Relaxed surfaces of MoCr2O6 (P42/mnm)

Miller indices refer to the conventional cell with roughly a = 4.6 Å, c = 8.8 Å. A slab's termination, or an adsorbate's site, needn't be the most stable one. Unless it was free, the lattice is the bulk crystal's, which may come from another functional.

A (110) slab with OH added as an adsorbate (12 Cr, 1 H, 6 Mo and 37 O atoms, net moment 1.2 μB), relaxed in r2SCAN+U with the first 18 atoms held:
56
Lattice="6.48 0 0 0 8.8518 0 0 0 23.6508" pbc="T T F"
O 0 2.942 6.02
O 6.468 5.827 6.157
O 6.474 8.698 6.167
Mo 6.473 4.319 7.124
O 1.994 1.347 7.183
O 4.463 1.341 7.164
O 1.994 4.395 7.206
O 4.472 4.392 7.2
O 2.008 7.432 7.225
O 4.464 7.431 7.242
Cr 6.469 1.385 7.31
Cr 6.465 7.387 7.343
Cr 3.231 2.94 7.414
Cr 3.235 5.845 7.455
Mo 3.227 8.826 7.546
O 6.47 3.037 8.576
O 6.477 5.927 8.608
O 6.469 8.839 8.649
O 3.237 0.019 9.315
O 3.243 2.93 9.267
O 3.237 5.913 9.315
Mo 6.477 0.012 10.609
O 1.275 1.427 10.562
O 5.196 1.424 10.578
Cr 3.234 1.563 10.608
Cr 6.476 2.982 10.632
O 1.319 4.435 10.584
Mo 3.237 4.382 10.635
O 5.156 4.437 10.591
Cr -0.001 5.882 10.56
Cr 3.236 7.341 10.589
O 1.275 7.451 10.584
O 5.2 7.454 10.597
O 3.225 0.014 11.843
O 3.235 2.946 11.921
O 3.231 5.928 11.863
O 0.015 0.031 12.513
O 0.008 2.928 12.561
O 0.01 5.856 12.581
Mo 3.237 0.063 13.632
Cr 3.254 5.924 13.735
O 1.992 1.404 13.909
O 4.503 1.394 13.882
Cr 0.009 1.49 13.857
O 1.978 4.506 13.931
O 4.521 4.508 13.912
Cr 0.003 7.471 13.873
O 4.483 7.512 13.95
Cr 3.263 3.029 14.005
O 2.013 7.509 13.975
Mo 0.025 4.561 14.053
O 6.477 0.169 15.007
O 6.468 3.045 15.01
O 6.467 5.949 15.146
O 3.273 2.929 15.831
H 4.155 3.026 16.212

A (110) slab with O added as an adsorbate (12 Cr, 6 Mo and 37 O atoms, net moment 2 μB), relaxed in r2SCAN+U with the first 18 atoms held:
55
Lattice="6.48 0 0 0 8.8518 0 0 0 23.6508" pbc="T T F"
O 0 2.942 6.02
O 6.468 5.827 6.157
O 6.474 8.698 6.167
Mo 6.473 4.319 7.124
O 1.994 1.347 7.183
O 4.463 1.341 7.164
O 1.994 4.395 7.206
O 4.472 4.392 7.2
O 2.008 7.432 7.225
O 4.464 7.431 7.242
Cr 6.469 1.385 7.31
Cr 6.465 7.387 7.343
Cr 3.231 2.94 7.414
Cr 3.235 5.845 7.455
Mo 3.227 8.826 7.546
O 6.47 3.037 8.576
O 6.477 5.927 8.608
O 6.469 8.839 8.649
O 3.232 0.016 9.311
O 3.235 2.929 9.261
O 3.229 5.911 9.311
Mo 6.473 0.017 10.625
O 1.267 1.428 10.571
O 5.193 1.428 10.574
Cr 3.232 1.573 10.605
Cr 6.47 2.991 10.622
O 1.312 4.437 10.579
Mo 3.232 4.365 10.65
O 5.152 4.44 10.577
Cr 6.475 5.882 10.561
Cr 3.234 7.33 10.584
O 1.269 7.454 10.599
O 5.197 7.453 10.599
O 3.231 0.024 11.826
O 3.235 2.94 11.913
O 3.23 5.914 11.864
O 6.473 0.036 12.529
O 6.471 2.979 12.578
O 6.475 5.823 12.574
Mo 3.234 0.043 13.598
Cr 3.232 5.927 13.737
O 2.01 1.531 13.941
O 4.459 1.525 13.95
Cr 6.474 1.475 13.902
O 4.458 4.409 13.941
Cr 6.474 7.422 13.858
O 2.008 4.412 13.952
Mo 6.471 4.46 14.016
O 1.992 7.448 13.992
O 4.477 7.449 13.982
Cr 3.233 3.005 14.291
O 0 0.156 15.02
O 6.473 3.017 15.07
O 6.466 5.873 15.088
O 3.235 2.978 15.835

A (110) slab with O2H added as an adsorbate (12 Cr, 1 H, 6 Mo and 38 O atoms, net moment 1 μB), relaxed in r2SCAN+U with the first 18 atoms held:
57
Lattice="6.48 0 0 0 8.8518 0 0 0 23.6508" pbc="T T F"
O 0 2.942 6.02
O 6.468 5.827 6.157
O 6.474 8.698 6.167
Mo 6.473 4.319 7.124
O 1.994 1.347 7.183
O 4.463 1.341 7.164
O 1.994 4.395 7.206
O 4.472 4.392 7.2
O 2.008 7.432 7.225
O 4.464 7.431 7.242
Cr 6.469 1.385 7.31
Cr 6.465 7.387 7.343
Cr 3.231 2.94 7.414
Cr 3.235 5.845 7.455
Mo 3.227 8.826 7.546
O 6.47 3.037 8.576
O 6.477 5.927 8.608
O 6.469 8.839 8.649
O 3.233 0.018 9.316
O 3.238 2.91 9.272
O 3.233 5.932 9.312
Mo 6.476 0.004 10.62
O 1.266 1.426 10.589
O 5.202 1.427 10.588
Cr 3.236 1.526 10.648
Cr 6.473 2.998 10.583
O 1.319 4.444 10.551
Mo 3.234 4.401 10.598
O 5.15 4.444 10.55
Cr 6.474 5.886 10.558
O 1.273 7.448 10.589
Cr 3.234 7.361 10.634
O 5.197 7.45 10.587
O 3.238 2.972 11.909
O 3.236 5.907 11.871
O 3.229 8.848 11.887
O 6.479 3.057 12.528
O 6.479 8.824 12.511
O 6.469 5.837 12.564
O 1.931 1.404 13.701
O 4.538 1.39 13.697
Cr 6.464 1.508 13.745
Cr 3.247 5.85 13.747
Mo 3.212 0.034 13.756
Cr 6.468 7.371 13.839
Cr 3.246 2.889 13.872
O 2.004 7.437 13.942
Mo 0.006 4.434 14.011
O 2.005 4.408 13.999
O 4.479 4.403 13.994
O 4.468 7.453 13.977
O 6.476 2.967 15.026
O 0.053 0.045 15.085
O 6.471 5.87 15.076
O 3.254 2.198 15.743
H 5.884 0.074 15.796
O 3.249 0.886 15.758

A (110) slab with O2H added as an adsorbate (12 Cr, 1 H, 6 Mo and 38 O atoms, net moment 1 μB), relaxed in r2SCAN+U with the first 18 atoms held:
57
Lattice="6.48 0 0 0 8.8518 0 0 0 23.6508" pbc="T T F"
O 0 2.942 6.02
O 6.468 5.827 6.157
O 6.474 8.698 6.167
Mo 6.473 4.319 7.124
O 1.994 1.347 7.183
O 4.463 1.341 7.164
O 1.994 4.395 7.206
O 4.472 4.392 7.2
O 2.008 7.432 7.225
O 4.464 7.431 7.242
Cr 6.469 1.385 7.31
Cr 6.465 7.387 7.343
Cr 3.231 2.94 7.414
Cr 3.235 5.845 7.455
Mo 3.227 8.826 7.546
O 6.47 3.037 8.576
O 6.477 5.927 8.608
O 6.469 8.839 8.649
O 3.229 0.015 9.316
O 3.231 2.916 9.269
O 3.226 5.903 9.314
Cr 6.474 5.877 10.55
Mo 6.469 0.004 10.633
O 1.266 1.423 10.591
O 5.191 1.425 10.58
Cr 3.23 1.549 10.615
Cr 6.465 2.986 10.609
O 1.318 4.43 10.574
Mo 3.23 4.378 10.623
O 5.143 4.435 10.562
Cr 3.232 7.333 10.594
O 1.271 7.445 10.598
O 5.194 7.439 10.587
O 3.244 0.004 11.842
O 3.239 2.935 11.94
O 3.235 5.908 11.863
O 6.452 0.008 12.523
O 6.44 3.038 12.563
O 6.459 5.813 12.553
Mo 3.237 0.005 13.638
Cr 3.211 5.882 13.734
O 1.963 1.36 13.932
Cr 6.46 1.45 13.892
Cr 3.182 2.962 13.935
O 1.963 4.457 13.928
Mo 6.423 4.488 13.943
O 4.46 7.446 13.941
O 1.987 7.452 13.931
Cr 6.468 7.467 13.941
O 4.457 1.369 13.987
O 4.46 4.432 13.98
O 0.09 3.008 15.091
O 6.465 5.873 15.072
O 6.467 8.846 15.075
H 1.18 2.877 15.898
O 3.163 2.891 15.875
O 2.047 2.79 16.562

A (110) slab with O2H added as an adsorbate (12 Cr, 1 H, 6 Mo and 38 O atoms, net moment 1 μB), relaxed in r2SCAN+U with the first 18 atoms held:
57
Lattice="6.48 0 0 0 8.8518 0 0 0 23.6508" pbc="T T F"
O 0 2.942 6.02
O 6.468 5.827 6.157
O 6.474 8.698 6.167
Mo 6.473 4.319 7.124
O 1.994 1.347 7.183
O 4.463 1.341 7.164
O 1.994 4.395 7.206
O 4.472 4.392 7.2
O 2.008 7.432 7.225
O 4.464 7.431 7.242
Cr 6.469 1.385 7.31
Cr 6.465 7.387 7.343
Cr 3.231 2.94 7.414
Cr 3.235 5.845 7.455
Mo 3.227 8.826 7.546
O 6.47 3.037 8.576
O 6.477 5.927 8.608
O 6.469 8.839 8.649
O 3.23 0.021 9.311
O 3.233 2.932 9.267
O 3.227 5.916 9.313
Mo 6.469 0.013 10.634
O 1.268 1.424 10.581
O 5.192 1.426 10.574
Cr 3.23 1.558 10.607
Cr 6.468 2.986 10.637
O 1.314 4.434 10.584
Mo 3.232 4.397 10.625
O 5.15 4.438 10.577
Cr 6.476 5.882 10.558
Cr 3.233 7.342 10.594
O 5.198 7.446 10.586
O 1.27 7.451 10.597
O 3.24 0.02 11.824
O 3.237 2.953 11.92
O 3.234 5.923 11.863
O 6.452 0.013 12.526
O 6.453 2.969 12.586
O 6.465 5.831 12.575
Mo 3.231 0.017 13.61
Cr 3.221 5.931 13.748
O 1.971 1.46 13.916
Cr 6.458 1.451 13.906
Cr 3.202 2.992 13.89
O 1.956 4.486 13.937
Cr 6.466 7.433 13.889
O 4.466 1.469 13.96
O 4.495 4.461 13.962
Mo 6.44 4.512 14.006
O 1.976 7.436 14.011
O 4.48 7.432 14.015
O 0 0.145 15.046
O 0.079 3.01 15.089
O 6.47 5.887 15.122
H 1.273 2.909 15.978
O 3.207 2.991 15.957
O 2.087 2.918 16.639

A (110) slab with O2H added as an adsorbate (12 Cr, 1 H, 6 Mo and 38 O atoms, net moment 1.1 μB), relaxed in r2SCAN+U with the first 18 atoms held:
57
Lattice="6.48 0 0 0 8.8518 0 0 0 23.6508" pbc="T T F"
O 0 2.942 6.02
O 6.468 5.827 6.157
O 6.474 8.698 6.167
Mo 6.473 4.319 7.124
O 1.994 1.347 7.183
O 4.463 1.341 7.164
O 1.994 4.395 7.206
O 4.472 4.392 7.2
O 2.008 7.432 7.225
O 4.464 7.431 7.242
Cr 6.469 1.385 7.31
Cr 6.465 7.387 7.343
Cr 3.231 2.94 7.414
Cr 3.235 5.845 7.455
Mo 3.227 8.826 7.546
O 6.47 3.037 8.576
O 6.477 5.927 8.608
O 6.469 8.839 8.649
O 3.23 0.02 9.309
O 3.233 2.945 9.266
O 3.228 5.919 9.319
O 1.27 1.423 10.544
O 5.189 1.423 10.541
Cr 6.473 5.888 10.541
Mo 6.471 0.015 10.624
Cr 3.231 1.566 10.596
Cr 6.468 2.96 10.594
O 1.299 4.422 10.598
Mo 3.23 4.409 10.649
O 5.163 4.424 10.593
Cr 3.233 7.353 10.606
O 1.268 7.459 10.595
O 5.198 7.458 10.59
O 3.233 0.047 11.851
O 3.237 2.931 11.904
O 3.232 5.95 11.863
O 6.468 0.068 12.525
O 6.462 2.753 12.538
O 6.465 5.917 12.559
Mo 3.233 0.067 13.641
O 1.878 4.478 13.701
O 4.576 4.48 13.718
Cr 3.231 5.904 13.809
Cr 6.47 7.476 13.841
Cr 3.225 3.082 13.942
O 1.989 1.528 14
O 4.465 1.527 14.021
Cr 6.471 1.59 13.952
Mo 6.466 4.617 13.995
O 1.986 7.459 14.026
O 4.48 7.456 14.002
O 6.477 0.25 14.939
O 6.478 3.066 14.998
O 0.013 5.93 15.15
O 3.211 3.661 15.781
O 3.24 5.133 15.806
H 2.417 5.311 16.288

A (110) slab with O2H added as an adsorbate (12 Cr, 1 H, 6 Mo and 38 O atoms, net moment 1 μB), relaxed in r2SCAN+U with the first 18 atoms held:
57
Lattice="6.48 0 0 0 8.8518 0 0 0 23.6508" pbc="T T F"
O 0 2.942 6.02
O 6.468 5.827 6.157
O 6.474 8.698 6.167
Mo 6.473 4.319 7.124
O 1.994 1.347 7.183
O 4.463 1.341 7.164
O 1.994 4.395 7.206
O 4.472 4.392 7.2
O 2.008 7.432 7.225
O 4.464 7.431 7.242
Cr 6.469 1.385 7.31
Cr 6.465 7.387 7.343
Cr 3.231 2.94 7.414
Cr 3.235 5.845 7.455
Mo 3.227 8.826 7.546
O 6.47 3.037 8.576
O 6.477 5.927 8.608
O 6.469 8.839 8.649
O 3.231 0.024 9.311
O 3.235 2.931 9.265
O 3.228 5.909 9.311
Mo 6.47 0.013 10.631
O 1.268 1.425 10.58
O 5.192 1.426 10.575
Cr 3.231 1.565 10.612
Cr 6.469 2.985 10.634
O 1.315 4.434 10.584
Mo 3.233 4.389 10.633
O 5.151 4.438 10.579
Cr 6.477 5.883 10.555
Cr 3.233 7.34 10.589
O 5.198 7.447 10.585
O 1.27 7.451 10.592
O 3.235 0.018 11.818
O 3.238 2.951 11.934
O 3.233 5.924 11.86
O 6.46 0.014 12.523
O 6.46 2.967 12.578
O 6.468 5.834 12.569
Mo 3.231 0.021 13.603
Cr 3.219 5.936 13.744
O 1.975 1.469 13.915
O 4.471 1.468 13.933
Cr 6.458 1.456 13.895
Cr 3.202 2.996 13.947
O 1.957 4.482 13.933
O 4.496 4.467 13.942
Cr 6.469 7.435 13.885
Mo 6.438 4.52 13.999
O 1.976 7.438 14.006
O 4.479 7.438 14.008
O 0.002 0.153 15.036
O 0.062 3.012 15.074
O 6.471 5.889 15.119
H 1.285 2.908 15.94
O 3.219 2.965 15.865
O 2.107 2.887 16.579

A (110) slab with O2H added as an adsorbate (12 Cr, 1 H, 6 Mo and 38 O atoms, net moment 1 μB), relaxed in r2SCAN+U with the first 18 atoms held:
57
Lattice="6.48 0 0 0 8.8518 0 0 0 23.6508" pbc="T T F"
O 0 2.942 6.02
O 6.468 5.827 6.157
O 6.474 8.698 6.167
Mo 6.473 4.319 7.124
O 1.994 1.347 7.183
O 4.463 1.341 7.164
O 1.994 4.395 7.206
O 4.472 4.392 7.2
O 2.008 7.432 7.225
O 4.464 7.431 7.242
Cr 6.469 1.385 7.31
Cr 6.465 7.387 7.343
Cr 3.231 2.94 7.414
Cr 3.235 5.845 7.455
Mo 3.227 8.826 7.546
O 6.47 3.037 8.576
O 6.477 5.927 8.608
O 6.469 8.839 8.649
O 3.229 0.017 9.31
O 3.232 2.937 9.269
O 3.227 5.92 9.318
Mo 6.471 0.011 10.614
O 1.269 1.421 10.564
O 5.189 1.42 10.557
Cr 3.231 1.557 10.598
Cr 6.465 2.975 10.619
O 1.308 4.432 10.593
Mo 3.228 4.403 10.649
O 5.15 4.435 10.585
Cr 6.471 5.888 10.559
Cr 3.233 7.344 10.603
O 1.271 7.459 10.591
O 5.194 7.458 10.584
O 3.239 0.024 11.867
O 3.239 2.921 11.908
O 3.232 5.953 11.87
O 6.464 0.03 12.521
O 6.452 2.883 12.541
O 6.457 5.9 12.543
Mo 3.244 0.045 13.659
O 1.902 4.469 13.688
O 4.529 4.475 13.735
Cr 3.213 5.869 13.815
Cr 0.003 1.478 13.872
Cr 3.207 3.075 13.937
Cr 6.473 7.462 13.873
O 1.987 1.415 13.961
O 4.452 1.417 13.996
Mo 6.45 4.536 13.979
O 1.994 7.516 14
O 4.463 7.505 13.986
O 6.465 0.155 15.02
O 0.002 3.057 14.985
O 0.025 5.904 15.112
O 3.188 3.633 15.777
O 3.179 5.107 15.812
H 2.322 5.263 16.242

A (110) slab with OH added as an adsorbate (12 Cr, 1 H, 6 Mo and 37 O atoms, net moment 1 μB), relaxed in r2SCAN+U with the first 18 atoms held:
56
Lattice="6.48 0 0 0 8.8518 0 0 0 23.6508" pbc="T T F"
O 0 2.942 6.02
O 6.468 5.827 6.157
O 6.474 8.698 6.167
Mo 6.473 4.319 7.124
O 1.994 1.347 7.183
O 4.463 1.341 7.164
O 1.994 4.395 7.206
O 4.472 4.392 7.2
O 2.008 7.432 7.225
O 4.464 7.431 7.242
Cr 6.469 1.385 7.31
Cr 6.465 7.387 7.343
Cr 3.231 2.94 7.414
Cr 3.235 5.845 7.455
Mo 3.227 8.826 7.546
O 6.47 3.037 8.576
O 6.477 5.927 8.608
O 6.469 8.839 8.649
O 3.246 0.014 9.315
O 3.252 2.902 9.267
O 3.246 5.954 9.311
O 1.321 4.433 10.53
Mo 3.238 4.421 10.545
Mo 0.007 0.011 10.61
O 1.278 1.423 10.558
O 5.208 1.422 10.595
Cr 0.006 2.983 10.608
O 5.157 4.433 10.57
Cr 0.005 5.882 10.556
O 1.277 7.45 10.588
O 5.212 7.452 10.621
Cr 3.244 1.49 10.669
Cr 3.244 7.406 10.679
O 3.204 5.909 11.84
O 3.224 0.025 11.944
O 3.203 2.967 11.867
O 0.051 0.03 12.508
O 0.051 2.969 12.551
O 0.049 5.816 12.555
O 4.53 1.501 13.72
Cr 3.27 2.997 13.716
Cr 3.267 5.909 13.691
Cr 6.468 1.482 13.819
Cr 0 7.427 13.804
O 4.518 7.422 13.765
Mo 3.256 0.028 13.933
O 1.999 1.443 13.935
O 4.506 4.458 13.897
Mo 0.038 4.503 14.028
O 2.011 4.457 13.992
O 2.001 7.481 13.965
O 6.38 0.154 14.973
O 6.456 3.013 15.019
O 6.45 5.914 15.096
O 3.703 0.088 15.753
H 4.661 0.117 15.954

A (110) slab with O added as an adsorbate (12 Cr, 6 Mo and 37 O atoms, net moment 2 μB), relaxed in r2SCAN+U with the first 18 atoms held:
55
Lattice="6.48 0 0 0 8.8518 0 0 0 23.6508" pbc="T T F"
O 0 2.942 6.02
O 6.468 5.827 6.157
O 6.474 8.698 6.167
Mo 6.473 4.319 7.124
O 1.994 1.347 7.183
O 4.463 1.341 7.164
O 1.994 4.395 7.206
O 4.472 4.392 7.2
O 2.008 7.432 7.225
O 4.464 7.431 7.242
Cr 6.469 1.385 7.31
Cr 6.465 7.387 7.343
Cr 3.231 2.94 7.414
Cr 3.235 5.845 7.455
Mo 3.227 8.826 7.546
O 6.47 3.037 8.576
O 6.477 5.927 8.608
O 6.469 8.839 8.649
O 3.232 0.017 9.314
O 3.238 2.916 9.264
O 3.232 5.967 9.306
Mo 3.227 4.463 10.497
Mo 0.009 0.008 10.62
O 1.271 1.426 10.575
O 5.203 1.418 10.586
Cr 6.47 2.974 10.6
O 1.32 4.415 10.558
O 5.135 4.41 10.564
Cr 6.468 5.881 10.572
O 1.263 7.439 10.604
O 5.208 7.455 10.622
Cr 3.249 1.463 10.691
Cr 3.236 7.446 10.719
O 3.232 5.915 11.837
O 3.237 0.044 11.929
O 3.216 2.942 11.869
O 0.038 0.028 12.518
O 6.461 5.805 12.55
O 6.469 2.978 12.556
Cr 3.226 2.947 13.617
Cr 3.223 5.886 13.689
O 4.488 1.506 13.838
Cr 0.042 7.395 13.799
Cr 0.06 1.456 13.861
O 2.014 1.566 13.906
O 1.984 4.407 13.895
O 4.433 4.359 13.943
O 2.004 7.446 13.909
O 4.527 7.386 13.906
Mo 0.006 4.433 14.01
Mo 3.346 8.817 14.173
O 6.473 0.138 14.967
O 0.001 2.992 15.055
O 6.473 5.859 15.058
O 3.284 0.085 15.843

A (110) slab with O added as an adsorbate (12 Cr, 6 Mo and 37 O atoms, net moment 4 μB), relaxed in r2SCAN+U with the first 18 atoms held:
55
Lattice="6.48 0 0 0 8.8518 0 0 0 23.6508" pbc="T T F"
O 0 2.942 6.02
O 6.468 5.827 6.157
O 6.474 8.698 6.167
Mo 6.473 4.319 7.124
O 1.994 1.347 7.183
O 4.463 1.341 7.164
O 1.994 4.395 7.206
O 4.472 4.392 7.2
O 2.008 7.432 7.225
O 4.464 7.431 7.242
Cr 6.469 1.385 7.31
Cr 6.465 7.387 7.343
Cr 3.231 2.94 7.414
Cr 3.235 5.845 7.455
Mo 3.227 8.826 7.546
O 6.47 3.037 8.576
O 6.477 5.927 8.608
O 6.469 8.839 8.649
O 3.231 0.013 9.31
O 3.235 2.919 9.264
O 3.231 5.946 9.311
Mo 3.232 4.423 10.537
Cr 6.474 5.885 10.539
Mo 6.471 0.019 10.614
O 1.266 1.422 10.561
O 5.196 1.423 10.56
Cr 6.471 2.965 10.564
O 1.302 4.425 10.571
O 5.162 4.427 10.57
O 1.257 7.449 10.619
O 5.21 7.449 10.621
Cr 3.232 1.472 10.694
Cr 3.232 7.439 10.713
O 3.228 5.912 11.838
O 3.233 0.041 11.929
O 3.236 2.971 11.871
O 6.473 0.083 12.52
O 6.471 2.825 12.569
O 6.471 5.842 12.592
Cr 3.232 3.006 13.714
Cr 3.23 5.952 13.678
Cr 6.472 7.483 13.797
O 1.965 1.532 13.918
O 4.494 1.527 13.918
Cr 0.001 1.598 13.899
O 1.95 4.479 13.935
O 4.512 4.48 13.934
O 1.966 7.454 13.891
O 4.498 7.451 13.894
Mo 6.471 4.602 14.062
Mo 3.237 0.051 14.163
O 6.476 0.196 14.855
O 6.476 3.038 15.031
O 6.468 5.964 15.15
O 3.228 0.045 15.845

A (110) slab with O added as an adsorbate (12 Cr, 6 Mo and 37 O atoms), relaxed in r2SCAN+U with the first 18 atoms held:
55
Lattice="6.48 0 0 0 8.8518 0 0 0 23.6508" pbc="T T F"
O 0 2.942 6.02
O 6.468 5.827 6.157
O 6.474 8.698 6.167
Mo 6.473 4.319 7.124
O 1.994 1.347 7.183
O 4.463 1.341 7.164
O 1.994 4.395 7.206
O 4.472 4.392 7.2
O 2.008 7.432 7.225
O 4.464 7.431 7.242
Cr 6.469 1.385 7.31
Cr 6.465 7.387 7.343
Cr 3.231 2.94 7.414
Cr 3.235 5.845 7.455
Mo 3.227 8.826 7.546
O 6.47 3.037 8.576
O 6.477 5.927 8.608
O 6.469 8.839 8.649
O 3.232 0.019 9.308
O 3.235 2.917 9.262
O 3.23 5.944 9.307
Mo 3.231 4.422 10.536
Mo 6.472 0.001 10.6
O 1.255 1.434 10.564
O 5.207 1.434 10.565
Cr 6.47 2.973 10.593
O 1.3 4.424 10.555
O 5.163 4.426 10.554
Cr 6.473 5.884 10.557
O 1.263 7.456 10.608
O 5.203 7.456 10.61
Cr 3.232 1.476 10.694
Cr 3.232 7.436 10.702
O 3.228 5.911 11.823
O 3.234 0.036 11.908
O 3.234 2.97 11.878
O 6.474 0.053 12.518
O 6.473 2.946 12.481
O 6.471 5.867 12.589
Cr -0.001 1.582 13.724
Cr 3.229 3.005 13.728
Cr 3.23 5.942 13.665
O 1.952 1.496 13.892
O 4.511 1.497 13.886
O 1.963 4.485 13.914
O 4.499 4.484 13.913
O 1.954 7.447 13.851
O 4.509 7.442 13.853
Cr 6.479 7.552 13.892
Mo 3.244 0.048 14.141
Mo 6.47 4.639 14.072
O 6.468 0.032 14.963
O 6.477 3.083 14.952
O 6.47 5.993 15.183
O 3.233 0.015 15.82

A (110) slab (12 Cr, 6 Mo and 36 O atoms, net moment 4 μB), relaxed in r2SCAN+U with the first 18 atoms held:
54
Lattice="6.48 0 0 0 8.8518 0 0 0 23.6508" pbc="T T F"
O 0 2.942 6.02
O 6.468 5.827 6.157
O 6.474 8.698 6.167
Mo 6.473 4.319 7.124
O 1.994 1.347 7.183
O 4.463 1.341 7.164
O 1.994 4.395 7.206
O 4.472 4.392 7.2
O 2.008 7.432 7.225
O 4.464 7.431 7.242
Cr 6.469 1.385 7.31
Cr 6.465 7.387 7.343
Cr 3.231 2.94 7.414
Cr 3.235 5.845 7.455
Mo 3.227 8.826 7.546
O 6.47 3.037 8.576
O 6.477 5.927 8.608
O 6.469 8.839 8.649
O 3.232 0.02 9.312
O 3.237 2.93 9.263
O 3.23 5.918 9.31
Mo 6.472 0.013 10.637
O 1.269 1.429 10.577
O 5.193 1.428 10.579
Cr 3.231 1.55 10.599
Cr 6.469 2.992 10.632
O 1.318 4.436 10.584
Mo 3.231 4.407 10.608
O 5.147 4.439 10.582
Cr 6.474 5.887 10.59
Cr 3.233 7.344 10.597
O 1.272 7.454 10.592
O 5.196 7.454 10.593
O 3.231 0.021 11.828
O 3.237 2.941 11.908
O 3.228 5.921 11.856
O 6.474 0.018 12.526
O 6.469 2.997 12.586
O 6.475 5.863 12.582
Mo 3.231 0.012 13.614
Cr 3.236 5.914 13.74
Cr 3.231 2.988 13.796
Cr 6.472 1.462 13.898
Cr 6.473 7.436 13.904
O 1.993 1.47 13.978
O 4.464 1.466 14
O 1.98 4.455 13.969
O 4.483 4.453 13.971
Mo 6.474 4.466 14.045
O 1.987 7.418 14.004
O 4.484 7.416 13.974
O 6.472 0.025 15.012
O 6.476 3.011 15.08
O 6.467 5.892 15.111

A (110) slab with O2H added as an adsorbate (12 Cr, 1 H, 6 Mo and 38 O atoms, net moment 1 μB), relaxed in r2SCAN+U with the first 18 atoms held:
57
Lattice="6.48 0 0 0 8.8518 0 0 0 23.6508" pbc="T T F"
O 0 2.942 6.02
O 6.468 5.827 6.157
O 6.474 8.698 6.167
Mo 6.473 4.319 7.124
O 1.994 1.347 7.183
O 4.463 1.341 7.164
O 1.994 4.395 7.206
O 4.472 4.392 7.2
O 2.008 7.432 7.225
O 4.464 7.431 7.242
Cr 6.469 1.385 7.31
Cr 6.465 7.387 7.343
Cr 3.231 2.94 7.414
Cr 3.235 5.845 7.455
Mo 3.227 8.826 7.546
O 6.47 3.037 8.576
O 6.477 5.927 8.608
O 6.469 8.839 8.649
O 3.24 0.012 9.315
O 3.248 2.914 9.264
O 3.239 5.946 9.318
O 1.317 4.42 10.542
Mo 0.002 0.018 10.606
O 1.273 1.435 10.551
O 5.197 1.423 10.578
Cr 3.234 1.518 10.644
Cr 6.471 2.983 10.613
Mo 3.235 4.423 10.575
O 5.153 4.433 10.567
Cr 0.007 5.876 10.552
O 1.274 7.451 10.594
O 5.213 7.454 10.623
Cr 3.239 7.385 10.673
O 3.235 0.043 11.905
O 3.225 2.961 11.898
O 3.203 5.89 11.861
O 0.057 0.076 12.496
O 0.043 5.792 12.535
O 6.469 2.97 12.579
O 4.562 7.457 13.59
Cr 0.035 7.422 13.739
Mo 3.32 0.002 13.827
Cr 3.232 3.031 13.76
Cr 3.257 5.973 13.767
O 1.973 7.505 13.796
Cr 0.081 1.47 13.882
O 4.469 1.487 13.936
O 2.014 1.458 13.962
Mo 0.01 4.498 14.023
O 1.993 4.493 14.008
O 4.49 4.474 13.96
O 6.417 0.115 14.946
O 0.023 3.02 15.039
O 6.403 5.946 15.069
O 3.508 8.275 15.719
O 3.53 6.842 15.834
H 4.46 6.693 16.097

A (110) slab with O2H added as an adsorbate (12 Cr, 1 H, 6 Mo and 38 O atoms, net moment 1 μB), relaxed in r2SCAN+U with the first 18 atoms held:
57
Lattice="6.48 0 0 0 8.8518 0 0 0 23.6508" pbc="T T F"
O 0 2.942 6.02
O 6.468 5.827 6.157
O 6.474 8.698 6.167
Mo 6.473 4.319 7.124
O 1.994 1.347 7.183
O 4.463 1.341 7.164
O 1.994 4.395 7.206
O 4.472 4.392 7.2
O 2.008 7.432 7.225
O 4.464 7.431 7.242
Cr 6.469 1.385 7.31
Cr 6.465 7.387 7.343
Cr 3.231 2.94 7.414
Cr 3.235 5.845 7.455
Mo 3.227 8.826 7.546
O 6.47 3.037 8.576
O 6.477 5.927 8.608
O 6.469 8.839 8.649
O 3.224 0.017 9.316
O 3.224 2.908 9.271
O 3.218 5.943 9.311
O 5.144 4.445 10.538
Mo 6.462 0.007 10.608
O 1.256 1.422 10.597
O 5.19 1.426 10.573
Cr 6.459 2.993 10.602
O 1.31 4.437 10.565
Mo 3.228 4.412 10.575
Cr 6.47 5.884 10.56
O 5.192 7.444 10.579
O 1.265 7.453 10.604
Cr 3.225 1.512 10.659
Cr 3.229 7.379 10.652
O 3.249 0.006 11.908
O 3.256 2.981 11.889
O 3.235 5.91 11.865
O 6.421 3.015 12.545
O 6.425 8.829 12.501
O 6.442 5.818 12.567
O 1.895 1.435 13.591
Cr 3.203 5.863 13.734
Mo 3.217 0.032 13.821
O 4.501 1.425 13.764
Cr 6.472 1.437 13.804
Cr 3.184 2.921 13.788
Cr 6.456 7.397 13.831
O 1.971 7.439 13.916
O 1.966 4.425 13.958
O 4.451 4.408 14.009
Mo 6.424 4.44 14.013
O 4.447 7.451 13.979
O 0.006 0.157 14.962
O 0.055 2.955 15.034
O 6.457 5.87 15.074
O 3 0.624 15.705
O 2.93 2.051 15.838
H 1.99 2.168 16.08
